Relaxed structures: P63/mmc MgMoN2(10-12) on I4mm BaSrTi2O6(110) [perovskite (100)]

2 cells of MgMoN2(10-12) on 2 of BaSrTi2O6(110), with [1-210] along [1-11]; the film is strained by −3.6% and −4.2% in the plane and +2.2% along its normal. The learned potential PET-MAD placed the film on the substrate, for up to three pairs of terminations. DFT then relaxed up to 6 Å on each side of the interface, with the rest of the substrate held and the rest of the film rigid, and the same atoms of each slab alone.

The interface (10 Ba, 40 Mg, 40 Mo, 80 N, 60 O, 10 Sr and 20 Ti atoms), relaxed in r2SCAN+rVV10:
260
Lattice="5.5915 0 0 -0.0577 11.1829 0 0 0 56" pbc="T T F"
O 2.719 0.034 6.736
Ba 2.768 2.816 6.725
O 5.54 2.867 6.736
O 2.69 5.625 6.736
Ba 2.739 8.408 6.725
O 5.511 8.458 6.736
Sr 0 0.008 7.011
Sr -0.028 5.6 7.011
Ti 2.793 0.007 8.633
O 4.146 1.434 8.644
Ti -0.013 2.805 8.633
Ti 2.765 5.598 8.633
O 4.118 7.025 8.644
Ti -0.042 8.396 8.633
O 1.347 1.451 8.661
O 1.335 4.23 8.677
O 4.117 4.235 8.658
O 1.318 7.042 8.661
O 1.307 9.822 8.677
O 4.088 9.827 8.658
Ba 5.572 0.024 10.69
O 2.752 0.059 10.663
Sr 2.778 2.807 10.686
O 5.513 2.838 10.663
Ba 5.543 5.615 10.69
O 2.723 5.651 10.663
Sr 2.749 8.399 10.686
O 5.485 8.43 10.663
O 1.331 1.457 12.619
O 4.134 1.45 12.614
Ti -0.013 2.795 12.619
O 1.324 4.246 12.625
O 4.112 4.253 12.619
Ti 2.768 5.59 12.619
O 1.302 7.048 12.619
O 4.105 7.042 12.614
Ti -0.042 8.386 12.619
O 1.295 9.837 12.625
O 4.084 9.844 12.619
Ti 2.739 11.182 12.619
O 2.739 0.049 14.591
Sr 5.584 0.007 14.591
Ba 2.758 2.819 14.591
O 5.528 2.852 14.591
O 2.711 5.64 14.591
Sr 5.556 5.599 14.591
Ba 2.729 8.411 14.591
O 5.499 8.443 14.591
O 1.331 1.457 16.563
O 4.134 1.45 16.568
Ti -0.013 2.795 16.563
O 1.324 4.246 16.558
O 4.112 4.253 16.563
Ti 2.768 5.59 16.563
O 1.302 7.048 16.563
O 4.105 7.042 16.568
Ti -0.042 8.386 16.563
O 1.295 9.837 16.558
O 4.084 9.844 16.563
Ti 2.739 11.182 16.563
Ba 5.568 0.024 18.535
O 2.747 0.056 18.535
Sr 2.774 2.803 18.535
O 5.521 2.845 18.535
O 2.718 5.647 18.535
Ba 5.539 5.615 18.535
Sr 2.745 8.394 18.535
O 5.492 8.436 18.535
Ti 2.762 0.015 20.36
O 1.365 9.853 20.445
O 4.055 9.863 20.448
Ti 5.542 2.843 20.453
O 1.315 4.113 20.484
O 4.165 4.115 20.489
Ti 2.731 5.657 20.601
O 1.315 7.005 20.582
O 4.13 7.004 20.582
Ti 5.519 8.457 20.628
O 1.358 1.367 20.652
O 4.141 1.371 20.654
Sr 5.527 5.471 22.31
O 2.727 5.336 22.372
O 5.511 8.859 22.381
Sr 5.553 0.14 22.519
Ba 2.72 8.54 22.45
Ba 2.744 2.781 22.665
O 5.541 2.786 22.761
O 2.703 11.008 23.224
O 1.285 6.938 23.669
O 4.167 6.938 23.665
Ti 5.538 3.014 24.642
Ti 2.729 5.874 24.588
O 1.355 4.237 24.696
O 4.134 4.239 24.694
Ti 5.519 7.449 24.813
O 1.342 1.403 24.938
O 4.166 1.408 24.942
Ti 2.755 0.246 24.999
N 1.304 6.526 25.976
N 4.15 6.528 25.976
O 5.509 9.047 26.216
O 2.711 9.307 26.16
Mo 1.358 4.697 26.826
Mo 4.122 4.696 26.825
N 5.54 3.195 26.907
Mg 1.341 1.719 27.015
Mg 4.164 1.719 27.021
N 2.744 3.24 27.056
Mg 2.724 7.431 27.057
N 2.76 0.273 27.279
Mg 5.519 7.287 27.327
N 5.558 0.196 27.355
Mo 1.304 9.971 27.526
Mo 4.114 9.972 27.526
N 2.738 5.482 28.137
N 5.533 5.458 28.161
N 1.337 8.129 28.542
N 4.095 8.128 28.542
Mo 2.745 3.64 29.111
Mo 5.541 3.626 29.094
N 1.351 2.155 29.313
N 4.15 2.155 29.312
Mg 2.758 0.698 29.429
Mg 5.554 0.689 29.453
Mg 1.344 6.265 29.484
Mg 4.116 6.265 29.485
N 1.318 10.389 29.629
N 4.102 10.389 29.628
Mo 2.715 8.898 29.862
Mo 5.511 8.903 29.861
N 1.339 4.439 30.426
N 4.148 4.439 30.426
N 5.517 7.058 30.85
N 2.722 7.057 30.855
Mo 1.353 2.603 31.407
Mo 4.15 2.603 31.407
N 2.756 1.113 31.622
N 5.552 1.111 31.623
Mg 2.735 5.229 31.788
Mg 5.531 5.229 31.788
Mg 1.31 10.82 31.789
Mg 4.105 10.82 31.789
N 2.716 9.331 31.969
N 5.512 9.331 31.969
Mo 1.322 7.845 32.178
Mo 4.118 7.845 32.178
N 2.749 3.4 32.73
N 5.545 3.4 32.73
N 1.329 6.012 33.165
N 4.125 6.012 33.165
Mo 2.757 1.567 33.719
Mo 5.553 1.567 33.719
N 1.364 0.08 33.929
N 4.16 0.08 33.929
Mg 1.342 4.185 34.107
Mg 4.138 4.185 34.107
Mg 2.713 9.776 34.108
Mg 5.509 9.776 34.108
N 1.324 8.287 34.288
N 4.12 8.287 34.288
Mo 2.725 6.801 34.497
Mo 5.521 6.801 34.497
N 1.357 2.356 35.049
N 4.152 2.356 35.049
N 2.732 4.968 35.484
N 5.528 4.968 35.484
Mo 1.365 0.522 36.038
Mo 4.161 0.522 36.038
N 2.71 10.218 36.248
N 5.506 10.218 36.248
Mg 2.746 3.141 36.426
Mg 5.542 3.141 36.426
Mg 1.32 8.732 36.427
Mg 4.116 8.732 36.427
N 2.727 7.243 36.607
N 5.523 7.243 36.607
Mo 1.333 5.757 36.816
Mo 4.128 5.757 36.816
N 2.76 1.312 37.368
N 5.556 1.312 37.368
N 1.34 3.923 37.803
N 4.136 3.923 37.803
Mo 2.71 10.661 38.357
Mo 5.506 10.661 38.357
N 1.317 9.174 38.567
N 4.113 9.174 38.567
Mg 1.353 2.096 38.745
Mg 4.149 2.096 38.745
Mg 2.724 7.687 38.746
Mg 5.519 7.687 38.746
N 1.335 6.199 38.926
N 4.13 6.199 38.926
Mo 2.736 4.712 39.135
Mo 5.532 4.712 39.135
N 1.367 0.267 39.687
N 4.163 0.267 39.687
N 2.743 2.879 40.122
N 5.539 2.879 40.122
Mo 1.318 9.617 40.676
Mo 4.114 9.617 40.676
N 2.721 8.13 40.886
N 5.516 8.13 40.886
Mg 2.756 1.052 41.064
Mg 5.552 1.052 41.064
Mg 1.331 6.643 41.065
Mg 4.127 6.643 41.065
N 2.738 5.154 41.245
N 5.534 5.154 41.245
Mo 1.343 3.668 41.454
Mo 4.139 3.668 41.454
N 2.713 10.406 42.006
N 5.509 10.406 42.006
N 1.351 1.835 42.441
N 4.146 1.835 42.441
Mo 2.721 8.573 42.995
Mo 5.517 8.573 42.995
N 1.328 7.086 43.205
N 4.124 7.086 43.205
Mg 1.364 0.008 43.383
Mg 4.16 0.008 43.383
Mg 2.734 5.599 43.384
Mg 5.53 5.599 43.384
N 1.345 4.11 43.564
N 4.141 4.11 43.564
Mo 2.747 2.624 43.769
Mo 5.542 2.624 43.769
N 1.319 9.364 44.308
N 4.115 9.364 44.308
N 2.752 0.79 44.727
N 5.548 0.79 44.727
Mo 1.329 7.541 45.311
Mo 4.124 7.541 45.311
N 2.731 6.029 45.518
N 5.527 6.029 45.518
Mg 1.34 4.518 45.696
Mg 4.136 4.518 45.696
Mg 2.707 10.106 45.691
Mg 5.503 10.106 45.691
N 2.746 3.064 45.881
N 5.541 3.064 45.881
Mo 1.351 1.59 46.027
Mo 4.146 1.59 46.027
N 2.723 8.279 46.689
N 5.519 8.279 46.689
N 1.302 10.903 46.969
N 4.097 10.903 46.969
Mo 2.724 6.368 47.482
Mo 5.519 6.368 47.482
N 1.337 4.995 47.954
N 4.132 4.995 47.954
Mg 2.744 3.447 48.153
Mg 5.539 3.447 48.153
Mg 1.312 9.037 48.224
Mg 4.107 9.037 48.224
Mo 2.754 0.416 48.312
Mo 5.549 0.416 48.312
N 1.353 1.933 48.319
N 4.149 1.933 48.319
N 2.709 10.175 49.335
N 5.504 10.175 49.335

The strained slab of P63/mmc MgMoN2(10-12) alone (40 Mg, 40 Mo and 80 N atoms), relaxed in r2SCAN+rVV10:
160
Lattice="5.5915 0 0 -0.0577 11.1829 0 0 0 38.4" pbc="T T F"
N 1.328 6.288 7.436
N 4.124 6.288 7.436
N 2.747 3.358 8.478
N 5.542 3.358 8.478
Mo 1.344 4.871 8.479
Mo 4.139 4.871 8.479
Mg 2.725 7.468 8.533
Mg 5.52 7.468 8.533
Mg 1.356 1.829 8.61
Mg 4.152 1.829 8.61
N 2.762 0.293 8.835
N 5.558 0.293 8.835
Mo 1.313 10.077 9.257
Mo 4.109 10.077 9.257
N 2.737 5.576 9.794
N 5.533 5.576 9.794
N 1.318 8.168 10.099
N 4.114 8.168 10.099
Mo 2.746 3.686 10.734
Mo 5.542 3.686 10.734
N 1.353 2.206 10.91
N 4.149 2.206 10.91
Mg 2.759 0.753 11.054
Mg 5.554 0.753 11.054
Mg 1.333 6.355 11.084
Mg 4.129 6.355 11.084
N 1.312 10.438 11.246
N 4.108 10.438 11.246
Mo 2.715 8.926 11.463
Mo 5.511 8.926 11.463
N 1.346 4.485 12.047
N 4.142 4.485 12.047
N 2.722 7.094 12.471
N 5.518 7.094 12.471
Mo 1.354 2.647 13.017
Mo 4.149 2.647 13.017
N 2.756 1.157 13.234
N 5.552 1.157 13.234
Mg 2.735 5.269 13.402
Mg 5.531 5.269 13.402
Mg 1.31 10.86 13.402
Mg 4.106 10.86 13.402
N 2.717 9.371 13.582
N 5.513 9.371 13.582
Mo 1.322 7.885 13.791
Mo 4.118 7.885 13.791
N 2.75 3.44 14.343
N 5.545 3.44 14.343
N 1.329 6.052 14.778
N 4.125 6.052 14.778
Mo 2.757 1.607 15.332
Mo 5.553 1.607 15.332
N 1.365 0.119 15.542
N 4.16 0.119 15.542
Mg 1.343 4.225 15.721
Mg 4.139 4.225 15.721
Mg 2.713 9.816 15.721
Mg 5.509 9.816 15.721
N 1.324 8.327 15.901
N 4.12 8.327 15.901
Mo 2.725 6.841 16.11
Mo 5.521 6.841 16.11
N 1.357 2.396 16.662
N 4.153 2.396 16.662
N 2.733 5.008 17.097
N 5.528 5.008 17.097
Mo 1.365 0.562 17.651
Mo 4.161 0.562 17.651
N 2.71 10.258 17.861
N 5.506 10.258 17.861
Mg 2.746 3.18 18.04
Mg 5.542 3.18 18.04
Mg 1.321 8.771 18.04
Mg 4.117 8.771 18.04
N 2.728 7.283 18.22
N 5.523 7.283 18.22
Mo 1.333 5.797 18.429
Mo 4.129 5.797 18.429
N 2.76 1.351 18.981
N 5.556 1.351 18.981
N 1.34 3.963 19.416
N 4.136 3.963 19.416
Mo 2.711 10.701 19.97
Mo 5.506 10.701 19.97
N 1.318 9.214 20.18
N 4.113 9.214 20.18
Mg 1.354 2.136 20.358
Mg 4.149 2.136 20.358
Mg 2.724 7.727 20.359
Mg 5.52 7.727 20.359
N 1.335 6.239 20.539
N 4.131 6.239 20.539
Mo 2.736 4.752 20.748
Mo 5.532 4.752 20.748
N 1.368 0.307 21.3
N 4.164 0.307 21.3
N 2.743 2.919 21.735
N 5.539 2.919 21.735
Mo 1.318 9.657 22.289
Mo 4.114 9.657 22.289
N 2.721 8.17 22.499
N 5.517 8.17 22.499
Mg 2.757 1.092 22.677
Mg 5.553 1.092 22.677
Mg 1.331 6.683 22.678
Mg 4.127 6.683 22.678
N 2.738 5.194 22.858
N 5.534 5.194 22.858
Mo 1.344 3.708 23.067
Mo 4.139 3.708 23.067
N 2.713 10.446 23.619
N 5.509 10.446 23.619
N 1.351 1.875 24.054
N 4.147 1.875 24.054
Mo 2.721 8.613 24.608
Mo 5.517 8.613 24.608
N 1.329 7.125 24.818
N 4.124 7.125 24.818
Mg 1.364 0.048 24.996
Mg 4.16 0.048 24.996
Mg 2.735 5.639 24.997
Mg 5.53 5.639 24.997
N 1.346 4.15 25.177
N 4.141 4.15 25.177
Mo 2.747 2.664 25.382
Mo 5.543 2.664 25.382
N 1.32 9.404 25.921
N 4.115 9.404 25.921
N 2.752 0.83 26.34
N 5.548 0.83 26.34
Mo 1.329 7.581 26.924
Mo 4.125 7.581 26.924
N 2.731 6.069 27.131
N 5.527 6.069 27.131
Mg 1.341 4.558 27.309
Mg 4.136 4.558 27.309
Mg 2.707 10.146 27.304
Mg 5.503 10.146 27.304
N 2.746 3.104 27.494
N 5.542 3.104 27.494
Mo 1.351 1.63 27.64
Mo 4.146 1.63 27.64
N 2.723 8.319 28.302
N 5.519 8.319 28.302
N 1.302 10.943 28.582
N 4.098 10.943 28.582
Mo 2.724 6.408 29.095
Mo 5.52 6.408 29.095
N 1.337 5.035 29.567
N 4.133 5.035 29.567
Mg 2.744 3.486 29.766
Mg 5.54 3.486 29.766
Mg 1.312 9.077 29.838
Mg 4.108 9.077 29.838
Mo 2.754 0.456 29.925
Mo 5.55 0.456 29.925
N 1.353 1.973 29.932
N 4.149 1.973 29.932
N 2.709 10.215 30.948
N 5.505 10.215 30.948

The interface (10 Ba, 40 Mg, 40 Mo, 80 N, 60 O, 10 Sr and 20 Ti atoms), relaxed in r2SCAN+rVV10:
260
Lattice="5.5915 0 0 -0.0577 11.1829 0 0 0 57.6" pbc="T T F"
O 4.052 1.434 7.104
O 1.283 1.476 7.111
O 1.266 4.208 7.099
O 4.03 4.243 7.117
O 4.023 7.026 7.104
O 1.254 7.067 7.111
O 1.237 9.8 7.099
O 4.001 9.834 7.117
Ti 2.86 0.03 7.217
Ti 0.057 2.826 7.215
Ti 2.831 5.622 7.217
Ti 0.028 8.417 7.215
Sr 2.8 2.828 8.938
Sr 2.772 8.42 8.938
Ba 5.584 0.033 9.018
Ba 5.555 5.625 9.018
O 2.732 0.042 9.076
O 5.501 2.837 9.074
O 2.703 5.633 9.076
O 5.472 8.428 9.074
O 4.104 1.436 11.041
O 4.089 4.255 11.047
O 4.075 7.027 11.041
O 4.06 9.847 11.047
Ti 2.846 0.019 11.068
O 1.296 1.448 11.059
Ti 0.034 2.813 11.068
O 1.292 4.233 11.057
Ti 2.817 5.611 11.068
O 1.267 7.039 11.059
Ti 0.005 8.404 11.068
O 1.263 9.825 11.057
O 2.739 0.049 13.013
Sr 5.584 0.007 13.013
Ba 2.758 2.819 13.013
O 5.528 2.852 13.013
O 2.711 5.64 13.013
Sr 5.556 5.599 13.013
Ba 2.729 8.411 13.013
O 5.499 8.443 13.013
O 1.331 1.457 14.985
O 4.134 1.45 14.99
Ti -0.013 2.795 14.985
O 1.324 4.246 14.98
O 4.112 4.253 14.985
Ti 2.768 5.59 14.985
O 1.302 7.048 14.985
O 4.105 7.042 14.99
Ti -0.042 8.386 14.985
O 1.295 9.837 14.98
O 4.084 9.844 14.985
Ti 2.739 11.182 14.985
Ba 5.568 0.024 16.957
O 2.747 0.056 16.957
Sr 2.774 2.803 16.957
O 5.521 2.845 16.957
O 2.718 5.647 16.957
Ba 5.539 5.615 16.957
Sr 2.745 8.394 16.957
O 5.492 8.436 16.957
O 1.331 1.457 18.929
O 4.134 1.45 18.924
Ti -0.013 2.795 18.929
O 1.324 4.246 18.934
O 4.112 4.253 18.929
Ti 2.768 5.59 18.929
O 1.302 7.048 18.929
O 4.105 7.042 18.924
Ti -0.042 8.386 18.929
O 1.295 9.837 18.934
O 4.084 9.844 18.929
Ti 2.739 11.182 18.929
O 2.738 0.032 20.874
Sr 5.578 0.006 20.877
Ba 2.756 2.822 20.878
O 5.532 2.846 20.872
O 2.708 5.628 20.876
Sr 5.55 5.618 20.883
Ba 2.726 8.422 20.867
O 5.504 8.445 20.863
O 4.121 7.026 22.839
Ti 2.783 0.036 22.928
O 1.353 1.412 22.873
O 4.135 1.407 22.855
Ti 5.566 2.819 22.915
O 1.339 4.226 22.916
O 4.129 4.243 22.901
Ti 2.755 5.647 22.917
O 1.307 7.026 22.855
Ti 5.533 8.411 22.925
O 1.303 9.814 22.882
O 4.103 9.825 22.873
Sr 2.775 2.912 24.634
Sr 2.739 8.408 24.582
O 5.497 2.724 24.745
Ba 5.567 0.043 24.779
O 2.733 5.752 24.8
O 5.482 8.414 24.809
Ba 5.539 5.59 24.854
O 2.705 11.161 24.855
N 1.318 3.936 27.042
N 4.137 3.938 27.047
Mg 2.725 5.165 27.998
N 2.745 0.99 28.116
N 5.542 0.976 28.061
Mo 1.343 2.5 28.09
Mo 4.139 2.499 28.09
Mg 1.31 10.63 28.186
Mg 4.081 10.63 28.178
Mg 5.519 5.056 28.273
N 2.704 9.093 28.408
N 5.499 9.101 28.439
Mo 1.309 7.696 28.843
Mo 4.112 7.696 28.844
N 2.737 3.195 29.402
N 5.532 3.195 29.402
N 1.324 5.793 29.707
N 4.106 5.792 29.705
Mo 2.745 1.308 30.331
Mo 5.541 1.304 30.331
N 1.296 11.011 30.508
N 4.089 11.011 30.508
Mg 2.7 9.557 30.645
Mg 5.496 9.558 30.642
Mg 1.341 3.978 30.688
Mg 4.119 3.978 30.689
N 1.313 8.061 30.839
N 4.106 8.061 30.838
Mo 2.714 6.55 31.061
Mo 5.51 6.553 31.063
N 1.345 2.105 31.646
N 4.142 2.105 31.646
N 2.722 4.717 32.072
N 5.517 4.717 32.069
Mo 1.353 0.268 32.617
Mo 4.149 0.268 32.617
N 2.698 9.961 32.833
N 5.494 9.961 32.832
Mg 2.735 2.891 33.001
Mg 5.53 2.891 33.001
Mg 1.309 8.482 33.001
Mg 4.105 8.482 33.001
N 2.716 6.993 33.181
N 5.512 6.993 33.181
Mo 1.322 5.507 33.39
Mo 4.117 5.507 33.39
N 2.749 1.062 33.942
N 5.545 1.062 33.942
N 1.329 3.674 34.377
N 4.125 3.674 34.377
Mo 2.699 10.412 34.931
Mo 5.495 10.412 34.931
N 1.306 8.924 35.141
N 4.102 8.924 35.141
Mg 1.342 1.847 35.32
Mg 4.138 1.847 35.32
Mg 2.713 7.438 35.32
Mg 5.508 7.438 35.32
N 1.324 5.949 35.5
N 4.119 5.949 35.5
Mo 2.725 4.463 35.709
Mo 5.521 4.463 35.709
N 1.356 0.018 36.261
N 4.152 0.018 36.261
N 2.732 2.63 36.696
N 5.528 2.63 36.696
Mo 1.307 9.367 37.25
Mo 4.103 9.367 37.25
N 2.71 7.88 37.46
N 5.505 7.88 37.46
Mg 2.745 0.802 37.638
Mg 5.541 0.802 37.638
Mg 1.32 6.394 37.639
Mg 4.116 6.394 37.639
N 2.727 4.905 37.819
N 5.523 4.905 37.819
Mo 1.332 3.419 38.028
Mo 4.128 3.419 38.028
N 2.702 10.156 38.58
N 5.498 10.156 38.58
N 1.34 1.585 39.015
N 4.135 1.585 39.015
Mo 2.71 8.323 39.569
Mo 5.506 8.323 39.569
N 1.317 6.836 39.779
N 4.113 6.836 39.779
Mg 2.723 5.349 39.958
Mg 5.519 5.349 39.958
Mg 1.295 10.941 39.957
Mg 4.091 10.941 39.957
N 1.335 3.861 40.138
N 4.13 3.861 40.138
Mo 2.736 2.374 40.347
Mo 5.531 2.374 40.347
N 1.31 9.112 40.899
N 4.105 9.112 40.899
N 2.743 0.541 41.334
N 5.539 0.541 41.334
Mo 1.318 7.279 41.888
Mo 4.113 7.279 41.888
N 2.72 5.792 42.098
N 5.516 5.792 42.098
Mg 1.331 4.305 42.277
Mg 4.127 4.305 42.277
Mg 2.699 9.897 42.276
Mg 5.494 9.897 42.276
N 2.738 2.817 42.457
N 5.533 2.817 42.457
Mo 1.343 1.33 42.666
Mo 4.139 1.33 42.666
N 2.713 8.068 43.218
N 5.509 8.068 43.218
N 1.293 10.68 43.653
N 4.088 10.68 43.653
Mo 2.721 6.235 44.207
Mo 5.517 6.235 44.207
N 1.328 4.747 44.417
N 4.124 4.747 44.417
Mg 2.734 3.261 44.596
Mg 5.53 3.261 44.596
Mg 1.306 8.853 44.595
Mg 4.102 8.853 44.595
N 1.345 1.772 44.776
N 4.141 1.772 44.776
Mo 2.746 0.286 44.981
Mo 5.542 0.286 44.981
N 1.319 7.027 45.52
N 4.115 7.027 45.52
N 2.694 9.635 45.939
N 5.49 9.635 45.939
Mo 1.328 5.203 46.523
Mo 4.124 5.203 46.523
N 2.731 3.691 46.73
N 5.526 3.691 46.73
Mg 1.34 2.18 46.908
Mg 4.136 2.18 46.908
Mg 2.707 7.768 46.903
Mg 5.503 7.768 46.903
N 2.745 0.726 47.093
N 5.541 0.726 47.093
Mo 1.293 10.434 47.239
Mo 4.088 10.434 47.239
N 2.723 5.941 47.901
N 5.519 5.941 47.901
N 1.301 8.565 48.181
N 4.097 8.565 48.181
Mo 2.724 4.03 48.694
Mo 5.519 4.03 48.694
N 1.336 2.658 49.166
N 4.132 2.658 49.166
Mg 2.743 1.109 49.365
Mg 5.539 1.109 49.365
Mg 1.312 6.699 49.437
Mg 4.107 6.699 49.437
Mo 2.696 9.261 49.524
Mo 5.491 9.261 49.524
N 1.295 10.778 49.531
N 4.091 10.778 49.531
N 2.708 7.837 50.547
N 5.504 7.837 50.547
